Relaxed point defects in Na8Sn4O11 (P1)

Each is one defect in a periodic cell, named by the atoms that it adds and removes. Nearby atoms may have rearranged, and its site needn't be the most stable one. Unless it was free, the lattice is the bulk crystal's, which may come from another functional.

Sn in place of one O atom (Na32O43Sn17, charge +6), loosely relaxed in r2SCAN:
92
Lattice="-5.4642 2.8368 -9.2313 1.8671 -11.4081 -0.0091 -10.0817 -5.7025 -0.0085" pbc="T T T"
Na -8.979 -8.513 -9.179
Na -3.625 -8.55 -9.219
Na -10.093 -2.882 -9.219
O -11.746 -12.788 -8.968
O -7.183 -6.993 -8.968
O -12.691 -6.903 -8.928
Na -4.955 -2.942 -8.947
O -8.088 -1.262 -8.885
Sn -10.028 -11.659 -8.519
Sn -5.449 -5.952 -8.471
Sn -10.938 -5.927 -8.48
Sn -6.393 -0.167 -8.43
O -8.285 -10.474 -8.292
O -9.22 -4.8 -8.264
O -3.717 -4.771 -8.309
O -4.661 0.979 -8.213
Na -11.926 -9.052 -7.751
Na -6.472 -9.026 -7.704
Na -7.495 -3.36 -7.693
Na -12.844 -3.309 -7.66
O -10.252 -7.513 -7.275
O -11.106 -1.815 -7.341
O -4.731 -7.516 -7.239
O -5.677 -1.76 -7.222
Na -12.741 -12.179 -6.992
Na -7.292 -12.104 -6.994
Na -13.682 -6.416 -6.971
Na -8.217 -6.425 -7.006
O -10.808 -10.99 -6.707
O -11.703 -5.275 -6.594
O -5.208 -10.956 -6.505
O -6.124 -5.314 -6.512
Na -9.179 -9.376 -6.413
Na -10.069 -3.693 -6.379
Na -3.553 -9.273 -6.337
Na -4.531 -3.625 -6.307
O -11.652 -13.706 -5.564
O -7.335 -8.131 -5.615
O -8.202 -2.478 -5.627
O -2.652 -2.291 -5.551
Sn -9.91 -12.586 -5.515
Sn -5.633 -7.026 -5.455
Sn -6.607 -1.253 -5.491
Sn -10.963 -6.824 -5.43
Na -11.962 -10.017 -4.925
Na -10.765 -15.548 -4.6
Na -6.332 -9.946 -4.599
Na -7.127 -4.293 -4.603
O -8.954 -14.3 -4.373
O -4.491 -8.393 -4.404
O -5.322 -2.415 -4.445
O -10.086 -8.669 -4.332
Sn -8.39 -7.317 -3.931
Sn -2.79 -7.282 -3.852
Sn -7.257 -13.411 -3.809
O -5.657 -11.992 -3.781
O -6.508 -6.295 -3.717
Sn -3.505 -1.819 -3.728
O -1.972 -0.463 -3.674
Sn -9.635 -10.31 -3.215
Na -3.581 -10.39 -3.013
Na -10.179 -4.842 -2.926
O -7.837 -9.129 -2.78
Na -4.609 -4.945 -2.808
O -2 -8.841 -2.713
O -8.32 -3.462 -2.655
O -2.901 -3.353 -2.585
Na -5.52 -7.896 -2.32
Na 0.047 -7.918 -2.307
Na -6.352 -2.249 -2.341
Na -0.936 -2.064 -2.231
O -7.971 -12.704 -2.068
O -2.509 -12.445 -2.04
O -8.982 -6.748 -1.992
O -3.549 -6.75 -1.866
Na -5.676 -11.246 -1.639
Na -0.809 -10.907 -1.554
Na -7.24 -5.255 -1.578
Na -1.896 -5.239 -1.435
Na -7.918 -10.849 -1.266
O -4.458 -9.508 -0.967
O -5.372 -3.778 -0.961
O -9.914 -9.454 -0.879
O 1.029 -9.521 -0.932
Sn -7.28 -14.149 -0.756
Sn -2.742 -8.301 -0.78
Sn -8.25 -8.166 -0.691
Sn -3.67 -2.616 -0.715
O -5.572 -13.019 -0.353
O -1.012 -7.259 -0.258
O -6.483 -7.226 -0.325
O -1.935 -1.526 -0.261

Sn in place of one O atom (Na32O43Sn17, charge -2), loosely relaxed in r2SCAN:
92
Lattice="-5.4642 2.8368 -9.2313 1.8671 -11.4081 -0.0091 -10.0817 -5.7025 -0.0085" pbc="T T T"
Na -9.118 -8.616 -9.226
Na -10.073 -2.924 -9.21
Na -4.553 -2.885 -9.207
O -11.769 -12.722 -9.044
O -7.199 -7.065 -8.892
O -12.71 -7.019 -8.946
O -8.139 -1.269 -8.873
Sn -9.998 -11.677 -8.565
Sn -10.965 -5.969 -8.41
Sn -5.427 -5.973 -8.444
Sn -6.373 -0.235 -8.392
O -13.755 -10.493 -8.262
O -8.219 -10.492 -8.28
O -9.207 -4.837 -8.167
O -4.628 0.943 -8.232
Na -11.987 -8.965 -8.018
Na -6.374 -9.024 -7.655
Na -12.874 -3.365 -7.686
Na -7.31 -3.394 -7.529
O -4.684 -7.544 -7.357
O -11.132 -1.845 -7.295
O -5.598 -1.826 -7.271
O -10.28 -7.564 -7.222
Na -12.717 -12.14 -6.925
O -10.691 -10.942 -6.887
Na -8.184 -6.491 -6.907
Na -13.695 -6.372 -6.933
Na -9.1 -0.754 -6.906
O -6.247 -5.265 -6.65
O -5.242 -10.996 -6.569
O -11.734 -5.197 -6.645
Na -8.895 -9.427 -6.325
Na -3.65 -9.368 -6.305
Na -10.008 -3.652 -6.293
Na -4.447 -3.737 -6.219
Na -11.286 -9.303 -5.74
O -1.73 -8.311 -5.704
O -7.996 -2.341 -5.59
O -7.13 -8.042 -5.521
O -12.653 -7.742 -5.537
Sn -10.115 -12.741 -5.446
Sn -5.397 -6.76 -5.347
Sn -10.837 -6.587 -5.269
Sn -6.261 -1.18 -5.29
Na -6.193 -9.991 -4.596
Na -12.733 -4.282 -4.582
Na -7.232 -4.164 -4.535
O -9.062 -14.314 -4.376
O -9.809 -8.512 -4.34
O -5.325 -2.921 -4.291
O -4.374 -8.862 -4.159
Sn -7.361 -12.936 -3.93
Sn -2.8 -7.728 -3.777
Sn -8.202 -7.467 -3.77
Sn -1.591 -5.361 -3.825
Sn -3.686 -1.646 -3.804
O -5.426 -11.918 -3.583
O -6.713 -6.121 -3.563
O -1.946 -0.435 -3.498
Na -4.573 -4.805 -2.984
Na -10.188 -4.699 -2.968
Na -9.068 -10.498 -2.865
Na -3.69 -10.613 -2.848
O -8.498 -3.176 -2.713
O -7.454 -8.981 -2.575
O -2.989 -3.155 -2.564
O -1.956 -9.135 -2.492
Na -5.484 -7.901 -2.29
Na 0.021 -7.868 -2.307
Na -0.911 -2.281 -2.343
Na -6.408 -2.214 -2.343
O -2.575 -12.417 -1.884
O -9.019 -6.79 -1.929
O -8.088 -12.399 -1.849
O -3.578 -6.864 -1.748
Na -6.3 -10.933 -1.62
Na -7.294 -5.249 -1.565
Na -0.806 -10.951 -1.51
Na -1.756 -5.399 -1.106
O 1.031 -9.473 -0.951
O -5.369 -3.818 -0.952
O -4.5 -9.544 -0.852
O 0.117 -3.778 -0.855
Sn -7.304 -14.004 -0.827
Sn -2.746 -8.384 -0.678
Sn -8.244 -8.315 -0.719
Sn -3.633 -2.577 -0.734
O -5.525 -12.973 -0.411
O -6.497 -7.277 -0.266
O -0.991 -7.309 -0.217
O -1.874 -1.549 -0.239
Na -10.087 -5.707 -0.031

Sn in place of one O atom (Na32O43Sn17, charge +3, atomic moments summing to 0.5 μB), loosely relaxed in r2SCAN:
92
Lattice="-5.4642 2.8368 -9.2313 1.8671 -11.4081 -0.0091 -10.0817 -5.7025 -0.0085" pbc="T T T"
Na -3.667 -8.594 -9.231
Na -8.966 -8.528 -9.232
O -11.75 -12.801 -8.975
O -12.67 -6.951 -9.017
O -7.201 -6.991 -8.995
Na -4.844 -2.937 -8.985
O -8.122 -1.277 -8.929
Sn -10.018 -11.664 -8.531
Sn -5.472 -5.973 -8.468
Sn -10.95 -5.923 -8.475
Sn -6.4 -0.197 -8.397
O -8.285 -10.496 -8.294
O -9.212 -4.778 -8.256
O -3.731 -4.825 -8.269
O -4.642 0.996 -8.197
Na -11.958 -9.065 -7.729
Na -6.45 -9.111 -7.657
Na -12.879 -3.33 -7.681
Na -7.44 -3.288 -7.646
O -10.253 -7.525 -7.303
O -11.115 -1.831 -7.327
O -4.762 -7.54 -7.233
O -5.68 -1.794 -7.227
Na -12.792 -12.219 -7.007
Na -13.692 -6.412 -6.998
Na -8.236 -6.447 -7.007
Na -9.101 -0.716 -6.949
O -10.866 -11.013 -6.754
O -5.272 -10.96 -6.55
O -11.666 -5.288 -6.582
O -6.188 -5.344 -6.557
Na -9.186 -9.389 -6.46
Na -10.031 -3.665 -6.35
Na -3.583 -9.368 -6.275
Na -4.597 -3.658 -6.308
O -11.746 -13.819 -5.634
Sn -10.069 -12.65 -5.566
O -7.339 -8.14 -5.621
O -2.666 -2.3 -5.613
O -8.095 -2.32 -5.549
Sn -5.655 -7.013 -5.441
Sn -10.992 -6.898 -5.408
Sn -6.305 -1.121 -5.317
Na -2.065 -4.238 -4.772
Na -10.807 -15.61 -4.608
Na -7.153 -4.236 -4.624
Na -6.35 -9.945 -4.545
O -8.942 -14.189 -4.386
O -10.049 -8.805 -4.399
O -4.524 -8.383 -4.377
O -5.372 -2.885 -4.319
Sn -8.396 -7.388 -3.875
Sn -2.817 -7.262 -3.861
Sn -7.2 -13.305 -3.785
Sn -3.72 -1.692 -3.834
O -6.545 -6.236 -3.744
O -1.958 -0.508 -3.668
O -5.658 -11.923 -3.617
Sn -9.693 -10.716 -3.611
Na -3.63 -10.416 -3.028
Na -10.194 -4.849 -2.94
Na -4.681 -4.784 -2.93
O -7.587 -8.841 -2.651
O -2.016 -8.812 -2.719
O -2.955 -3.244 -2.661
O -8.376 -3.438 -2.637
Na 0.046 -7.928 -2.298
Na -5.529 -7.835 -2.302
Na -6.383 -2.24 -2.323
Na -0.939 -2.213 -2.291
O -7.986 -12.69 -1.982
O -2.564 -12.429 -1.962
O -9.063 -6.68 -1.968
O -3.529 -6.696 -1.887
Na -0.805 -10.98 -1.551
Na -7.254 -5.246 -1.607
Na -5.811 -11.159 -1.471
Na -8.078 -10.667 -1.539
Na -1.817 -5.167 -1.483
O -4.443 -9.466 -0.959
O -5.391 -3.789 -0.957
O 1.005 -9.539 -0.926
Sn -2.742 -8.263 -0.782
O 0.156 -3.725 -0.802
Sn -3.657 -2.61 -0.768
Sn -7.297 -14.156 -0.741
Sn -8.271 -8.139 -0.72
O -5.579 -13.031 -0.336
O -0.998 -7.251 -0.254
O -6.488 -7.201 -0.269
O -1.929 -1.539 -0.268
Na -4.6 -5.702 -0.014

Sn in place of one O atom (Na32O43Sn17, charge +1, atomic moments summing to 0.7 μB), loosely relaxed in r2SCAN:
92
Lattice="-5.4642 2.8368 -9.2313 1.8671 -11.4081 -0.0091 -10.0817 -5.7025 -0.0085" pbc="T T T"
Na -3.687 -8.588 -9.233
O -11.759 -12.799 -9
O -7.225 -7.01 -9.009
O -12.689 -6.945 -9.003
Na -4.829 -2.963 -9.006
O -8.121 -1.293 -8.941
Sn -10.026 -11.667 -8.531
Sn -5.493 -5.979 -8.47
Sn -10.958 -5.932 -8.467
Sn -6.399 -0.214 -8.392
O -8.277 -10.504 -8.296
O -3.736 -4.837 -8.261
O -9.222 -4.788 -8.242
O -4.649 0.996 -8.188
Na -11.967 -9.082 -7.708
Na -12.895 -3.349 -7.69
Na -6.436 -9.09 -7.625
Na -7.427 -3.324 -7.635
O -10.246 -7.538 -7.323
O -4.784 -7.548 -7.291
O -11.14 -1.841 -7.332
O -5.664 -1.814 -7.232
Na -8.214 -6.468 -6.998
Na -2.745 -6.523 -7.003
Na -13.686 -6.436 -6.97
Na -9.121 -0.715 -6.925
O -10.891 -11.012 -6.785
O -5.26 -10.984 -6.553
O -11.672 -5.306 -6.579
O -6.284 -5.283 -6.65
Na -9.16 -9.378 -6.484
Na -3.636 -9.357 -6.273
Na -10.034 -3.664 -6.317
Na -4.595 -3.719 -6.289
O -11.795 -13.916 -5.715
Sn -10.169 -12.714 -5.566
O -7.241 -8.056 -5.581
O -12.693 -8.043 -5.602
O -8.093 -2.289 -5.545
Sn -10.943 -6.902 -5.392
Sn -5.517 -6.863 -5.381
Sn -6.304 -1.155 -5.308
Na -1.965 -4.279 -4.697
Na -10.835 -15.641 -4.6
Na -7.218 -4.198 -4.617
Na -6.306 -9.925 -4.531
O -8.985 -14.211 -4.376
O -9.935 -8.809 -4.421
O -4.5 -8.491 -4.302
O -5.38 -2.904 -4.318
Sn -8.341 -7.396 -3.87
Sn -3.721 -1.681 -3.854
Sn -7.284 -13.099 -3.815
Sn -9.472 -10.842 -3.776
Sn -2.831 -7.305 -3.847
O -6.634 -6.168 -3.675
O -1.947 -0.519 -3.652
O -5.516 -11.908 -3.587
Na -3.665 -10.411 -3.038
Na -10.184 -4.8 -2.982
Na -4.684 -4.792 -2.958
O -2.011 -8.871 -2.68
O -8.429 -3.317 -2.678
O -2.955 -3.25 -2.67
O -7.536 -8.794 -2.589
Na 0.038 -7.919 -2.303
Na -5.521 -7.808 -2.296
Na -6.403 -2.226 -2.335
Na -0.919 -2.249 -2.321
O -2.556 -12.446 -1.953
O -9.091 -6.673 -1.965
O -8.01 -12.633 -1.879
O -3.544 -6.706 -1.851
Na -0.812 -10.973 -1.565
Na -7.288 -5.204 -1.64
Na -5.868 -11.149 -1.47
Na -8.147 -10.599 -1.545
Na -1.772 -5.183 -1.539
O -5.396 -3.792 -0.963
O -4.468 -9.47 -0.948
O 0.995 -9.535 -0.942
Sn -7.304 -14.141 -0.758
Sn -2.75 -8.28 -0.779
O 0.147 -3.716 -0.795
Sn -3.656 -2.618 -0.777
Sn -8.272 -8.112 -0.711
O -5.564 -13.023 -0.334
O -1.006 -7.255 -0.283
O -1.93 -1.555 -0.262
O -6.487 -7.189 -0.248
Na -3.522 -11.382 -0.027
Na -4.597 -5.707 -0.009

Sn in place of one O atom (Na32O43Sn17, charge -1, atomic moments summing to 0.6 μB), loosely relaxed in r2SCAN:
92
Lattice="-5.4642 2.8368 -9.2313 1.8671 -11.4081 -0.0091 -10.0817 -5.7025 -0.0085" pbc="T T T"
Na -9.128 -8.628 -9.22
Na -10.075 -2.924 -9.191
Na -4.577 -2.89 -9.213
O -11.769 -12.732 -9.035
O -7.191 -7.063 -8.898
O -12.715 -7.014 -8.948
O -8.136 -1.29 -8.879
Sn -10.004 -11.696 -8.536
Sn -10.97 -5.965 -8.407
Sn -5.429 -5.97 -8.446
Sn -6.374 -0.249 -8.4
O -13.759 -10.495 -8.266
O -8.234 -10.511 -8.264
O -9.209 -4.835 -8.161
O -4.632 0.927 -8.242
Na -12.05 -8.944 -8.047
Na -6.36 -9.037 -7.664
Na -12.873 -3.366 -7.651
Na -7.314 -3.39 -7.548
O -4.689 -7.544 -7.338
O -11.128 -1.848 -7.26
O -5.598 -1.831 -7.273
O -10.278 -7.557 -7.231
Na -12.73 -12.175 -6.97
Na -8.185 -6.503 -6.906
Na -13.693 -6.389 -6.924
Na -9.079 -0.778 -6.903
O -10.707 -11.014 -6.816
O -6.246 -5.272 -6.655
O -5.236 -11 -6.571
O -11.739 -5.196 -6.628
Na -8.799 -9.481 -6.286
Na -3.632 -9.371 -6.297
Na -10.007 -3.645 -6.273
Na -4.462 -3.734 -6.229
Na -11.142 -9.203 -5.886
O -1.724 -8.229 -5.644
O -7.992 -2.346 -5.576
O -7.099 -8.037 -5.521
O -12.63 -7.768 -5.524
Sn -10.066 -12.7 -5.398
Sn -5.374 -6.768 -5.356
Sn -10.839 -6.56 -5.256
Sn -6.256 -1.181 -5.293
Na -10.873 -15.664 -4.58
Na -6.171 -9.983 -4.586
Na -7.221 -4.185 -4.553
O -9.058 -14.31 -4.345
O -9.779 -8.543 -4.328
O -5.324 -2.921 -4.287
O -4.399 -8.771 -4.181
Sn -1.786 -5.212 -3.995
Sn -7.34 -12.956 -3.916
Sn -8.179 -7.478 -3.771
Sn -3.68 -1.666 -3.804
Sn -2.802 -7.681 -3.739
O -5.434 -11.914 -3.582
O -6.668 -6.142 -3.568
O -1.958 -0.43 -3.499
Na -3.695 -10.595 -2.863
Na -9.108 -10.477 -2.932
Na -4.683 -4.792 -2.946
Na -10.178 -4.712 -2.946
O -8.486 -3.185 -2.699
O -7.447 -8.994 -2.574
O -2.98 -3.205 -2.561
O -1.961 -9.1 -2.508
Na -5.486 -7.894 -2.266
Na 0.041 -7.915 -2.303
Na -6.41 -2.207 -2.33
Na -0.914 -2.246 -2.343
O -8.1 -12.405 -1.865
O -2.564 -12.441 -1.892
O -9.007 -6.794 -1.943
O -3.557 -6.86 -1.75
Na -6.31 -10.923 -1.624
Na -7.297 -5.267 -1.555
Na -0.813 -10.956 -1.51
Na -1.789 -5.378 -1.182
O -4.494 -9.539 -0.857
O 1.033 -9.484 -0.94
O -5.379 -3.824 -0.934
O 0.1 -3.794 -0.891
Sn -7.304 -14.011 -0.823
Sn -2.747 -8.385 -0.658
Sn -8.248 -8.326 -0.726
Sn -3.638 -2.596 -0.725
O -5.531 -12.986 -0.37
O -6.502 -7.276 -0.256
O -0.987 -7.299 -0.252
O -1.882 -1.565 -0.244
Na -10.087 -5.718 -0.032

O in place of one Na atom (Na31O45Sn16, charge +1), loosely relaxed in r2SCAN:
92
Lattice="-5.4642 2.8368 -9.2313 1.8671 -11.4081 -0.0091 -10.0817 -5.7025 -0.0085" pbc="T T T"
Na -10.07 -2.87 -9.207
Na -4.566 -2.865 -9.198
O -7.192 -6.985 -8.958
O -11.742 -12.699 -8.889
O -12.692 -7.005 -8.937
O -8.129 -1.291 -8.94
Sn -10.007 -11.612 -8.46
Sn -10.95 -5.923 -8.423
Sn -5.465 -5.932 -8.41
Sn -6.384 -0.234 -8.431
O -4.642 0.924 -8.253
O -8.271 -10.462 -8.238
O -9.206 -4.763 -8.236
O -3.7 -4.759 -8.21
Na -11.978 -8.992 -7.657
Na -6.424 -9.035 -7.661
Na -12.878 -3.374 -7.659
Na -7.379 -3.303 -7.632
O -5.659 -1.81 -7.257
O -10.262 -7.492 -7.235
O -4.73 -7.519 -7.221
O -11.159 -1.756 -7.212
Na -9.086 -0.783 -6.955
Na -13.696 -6.423 -6.947
Na -8.203 -6.397 -6.904
Na -2.737 -6.439 -6.943
O -5.294 -10.986 -6.587
O -10.722 -10.958 -6.538
O -11.71 -5.269 -6.542
O -6.154 -5.313 -6.521
Na -3.616 -9.385 -6.308
Na -9.129 -9.256 -6.335
Na -4.567 -3.658 -6.268
Na -9.921 -3.844 -6.085
O -1.74 -8.144 -5.585
O -2.657 -2.368 -5.567
Sn -10.237 -12.633 -5.469
O -7.233 -8.067 -5.542
O -8.071 -2.292 -5.477
Sn -5.488 -6.948 -5.342
Sn -10.991 -6.845 -5.348
Sn -6.27 -1.099 -5.32
O -9.223 -5.842 -4.894
Na -11.764 -9.876 -4.557
Na -6.274 -9.896 -4.56
Na -7.291 -4.32 -4.578
Na -10.724 -15.573 -4.483
O -8.92 -13.777 -4.446
O -4.516 -8.547 -4.312
O -9.989 -8.421 -4.332
O -5.4 -2.884 -4.256
Sn -8.269 -7.347 -3.806
Sn -2.863 -7.299 -3.827
Sn -3.708 -1.765 -3.813
Sn -7.121 -13.245 -3.686
O -10.96 -11.847 -3.724
O -2.047 -0.522 -3.697
O -5.649 -11.839 -3.605
O -6.478 -6.231 -3.625
Na -3.698 -10.434 -2.953
Na -9.26 -10.444 -2.896
Na -4.693 -4.775 -2.92
O -7.523 -8.987 -2.658
O -2.015 -8.844 -2.675
O -2.92 -3.269 -2.612
O -8.333 -3.303 -2.504
Na -5.506 -7.859 -2.261
Na 0.044 -7.825 -2.291
Na -0.904 -2.064 -2.286
Na -4.501 -13.543 -2.249
O -8.012 -12.465 -1.972
O -2.522 -12.433 -1.948
O -8.933 -6.792 -1.92
O -3.499 -6.695 -1.885
Na -0.708 -10.904 -1.604
Na -7.33 -5.201 -1.567
Na -6.325 -10.904 -1.528
Na -1.777 -5.192 -1.541
O -4.463 -9.457 -0.913
O 1.018 -9.426 -0.859
O -5.394 -3.754 -0.894
O 0.089 -3.779 -0.917
Sn -8.23 -8.335 -0.753
Sn -7.317 -14.039 -0.701
Sn -2.725 -8.277 -0.747
Sn -3.643 -2.593 -0.741
O -1.915 -1.539 -0.256
O -5.575 -12.941 -0.231
O -6.493 -7.261 -0.242
O -0.987 -7.226 -0.229
Na -10.067 -5.714 -0.156
Na -3.612 -11.368 -0.011

O in place of one Na atom (Na31O45Sn16, charge +3), loosely relaxed in r2SCAN:
92
Lattice="-5.4642 2.8368 -9.2313 1.8671 -11.4081 -0.0091 -10.0817 -5.7025 -0.0085" pbc="T T T"
Na -9.128 -8.555 -9.151
Na -10.119 -2.861 -9.118
O -11.769 -12.686 -8.968
O -12.693 -7.006 -8.94
O -7.166 -6.994 -8.886
O -8.097 -1.283 -8.882
Sn -10.046 -11.631 -8.458
Sn -6.354 -0.194 -8.451
Sn -10.964 -5.942 -8.422
Sn -5.429 -5.89 -8.432
O -8.284 -10.475 -8.249
O -9.224 -4.773 -8.245
O -3.695 -4.738 -8.202
O -4.627 0.951 -8.242
Na -11.961 -9.025 -7.67
Na -6.457 -9.006 -7.708
Na -12.857 -3.349 -7.654
Na -7.419 -3.309 -7.667
O -11.186 -1.788 -7.256
O -10.256 -7.517 -7.238
O -4.743 -7.446 -7.176
O -5.663 -1.753 -7.203
Na -12.751 -12.156 -7.005
Na -13.682 -6.442 -6.969
Na -7.309 -12.123 -6.943
Na -8.251 -6.382 -6.912
O -10.781 -10.985 -6.556
O -5.197 -10.942 -6.525
O -11.73 -5.313 -6.54
O -6.15 -5.232 -6.508
Na -3.591 -9.254 -6.378
Na -9.135 -9.355 -6.29
Na -4.559 -3.576 -6.326
Na -9.997 -3.83 -6.099
O -8.226 -2.379 -5.569
O -7.293 -8.106 -5.55
O -1.702 -8.048 -5.524
O -2.655 -2.394 -5.54
Sn -10.013 -12.562 -5.394
Sn -10.959 -6.864 -5.372
Sn -5.689 -6.91 -5.442
Sn -6.605 -1.228 -5.443
O -9.21 -5.87 -4.893
Na -11.662 -9.911 -4.617
Na -6.262 -9.882 -4.535
Na -7.557 -4.299 -4.487
Na -12.502 -4.216 -4.513
O -4.394 -8.127 -4.412
O -5.335 -2.457 -4.41
O -9.098 -14.076 -4.342
O -10.009 -8.425 -4.311
Sn -7.391 -13.031 -3.784
Sn -8.301 -7.362 -3.784
O -5.461 -11.833 -3.711
Sn -2.568 -7.547 -3.711
O -6.459 -6.177 -3.686
O -1.056 -6.173 -3.663
Sn -3.524 -1.892 -3.718
O -2.025 -0.548 -3.698
Na -9.216 -10.453 -2.927
Na -3.648 -10.632 -2.755
Na -4.667 -4.924 -2.758
O -7.479 -8.946 -2.662
O -1.963 -9.087 -2.579
O -2.909 -3.418 -2.573
O -8.41 -3.109 -2.633
Na -4.532 -13.525 -2.297
Na -10.95 -7.789 -2.256
Na -5.475 -7.828 -2.276
Na 0.079 -7.897 -2.245
O -2.463 -12.5 -1.99
O -3.416 -6.791 -1.983
O -8.075 -12.374 -1.897
O -8.918 -6.78 -1.918
Na -0.668 -10.913 -1.586
Na -7.382 -5.129 -1.614
Na -6.331 -10.905 -1.537
Na -1.738 -5.231 -1.501
O -4.457 -9.481 -0.913
O -5.399 -3.767 -0.917
O 0.115 -3.759 -0.906
Sn -7.31 -13.989 -0.77
O 1.033 -9.423 -0.845
Sn -8.199 -8.317 -0.748
Sn -2.726 -8.336 -0.682
Sn -3.66 -2.63 -0.687
O -5.552 -12.931 -0.255
O -1.926 -1.542 -0.255
O -6.467 -7.26 -0.246
O -1.011 -7.234 -0.239
Na -10.017 -5.682 -0.204
Na -9.136 -11.388 -0.015

O in place of one Na atom (Na31O45Sn16, charge -1), relaxed in r2SCAN:
92
Lattice="-5.4642 2.8368 -9.2313 1.8671 -11.4081 -0.0091 -10.0817 -5.7025 -0.0085" pbc="T T T"
Na -9.09 -8.551 -9.233
Na -10.09 -2.858 -9.19
Na -4.564 -2.872 -9.222
O -11.771 -12.696 -8.954
O -12.697 -7.009 -8.94
O -7.196 -7.003 -8.945
O -8.134 -1.284 -8.947
Sn -10.036 -11.625 -8.44
Sn -10.955 -5.943 -8.419
Sn -5.454 -5.935 -8.405
Sn -6.388 -0.232 -8.43
O -8.271 -10.457 -8.253
O -9.216 -4.775 -8.242
O -3.698 -4.755 -8.222
O -4.636 0.931 -8.248
Na -11.95 -9.041 -7.646
Na -6.411 -9.008 -7.645
Na -12.843 -3.317 -7.612
Na -7.381 -3.322 -7.611
O -11.159 -1.776 -7.266
O -5.658 -1.813 -7.268
O -10.244 -7.511 -7.232
O -4.708 -7.511 -7.239
Na -12.744 -12.147 -6.946
Na -13.709 -6.441 -6.948
Na -8.18 -6.412 -6.891
Na -9.111 -0.747 -6.927
O -5.262 -10.98 -6.589
O -10.796 -10.937 -6.604
O -11.721 -5.303 -6.553
O -6.191 -5.28 -6.566
Na -3.605 -9.353 -6.309
Na -9.101 -9.347 -6.277
Na -4.569 -3.672 -6.279
Na -9.957 -3.838 -6.082
O -2.65 -2.38 -5.576
O -11.704 -13.701 -5.535
O -7.139 -8.012 -5.509
O -8.084 -2.299 -5.524
Sn -9.926 -12.478 -5.329
Sn -10.982 -6.862 -5.347
Sn -5.364 -6.835 -5.297
Sn -6.318 -1.142 -5.307
O -9.217 -5.861 -4.91
Na -11.758 -9.891 -4.581
Na -6.269 -9.906 -4.575
Na -10.713 -15.573 -4.511
Na -7.376 -4.28 -4.539
O -9.023 -14.133 -4.331
O -4.418 -8.589 -4.282
O -9.97 -8.42 -4.326
O -5.413 -2.909 -4.272
Sn -7.31 -13.113 -3.795
Sn -2.745 -7.392 -3.825
Sn -8.234 -7.339 -3.811
Sn -3.736 -1.738 -3.838
O -2.035 -0.537 -3.7
O -5.609 -11.861 -3.61
O -6.506 -6.185 -3.571
O -1.049 -6.145 -3.596
Na -9.236 -10.47 -2.94
Na -3.716 -10.464 -2.946
Na -4.692 -4.777 -2.929
O -7.508 -8.973 -2.642
O -1.991 -8.938 -2.619
O -8.401 -3.179 -2.586
O -2.939 -3.248 -2.624
Na -4.554 -13.532 -2.284
Na -5.493 -7.856 -2.278
Na 0.037 -7.875 -2.288
Na -0.909 -2.07 -2.292
O -2.537 -12.423 -1.951
O -8.077 -12.41 -1.929
O -8.944 -6.789 -1.922
O -3.49 -6.74 -1.923
Na -6.341 -10.924 -1.551
Na -0.713 -10.885 -1.628
Na -7.375 -5.141 -1.614
Na -1.782 -5.211 -1.546
O -4.475 -9.473 -0.907
O 1.006 -9.427 -0.86
O 0.09 -3.767 -0.916
O -5.41 -3.743 -0.913
Sn -7.328 -14.009 -0.759
Sn -8.227 -8.322 -0.754
Sn -2.725 -8.301 -0.739
Sn -3.664 -2.584 -0.746
O -5.571 -12.936 -0.256
O -1.918 -1.537 -0.257
O -6.49 -7.267 -0.229
O -1.002 -7.236 -0.231
Na -10.059 -5.689 -0.14
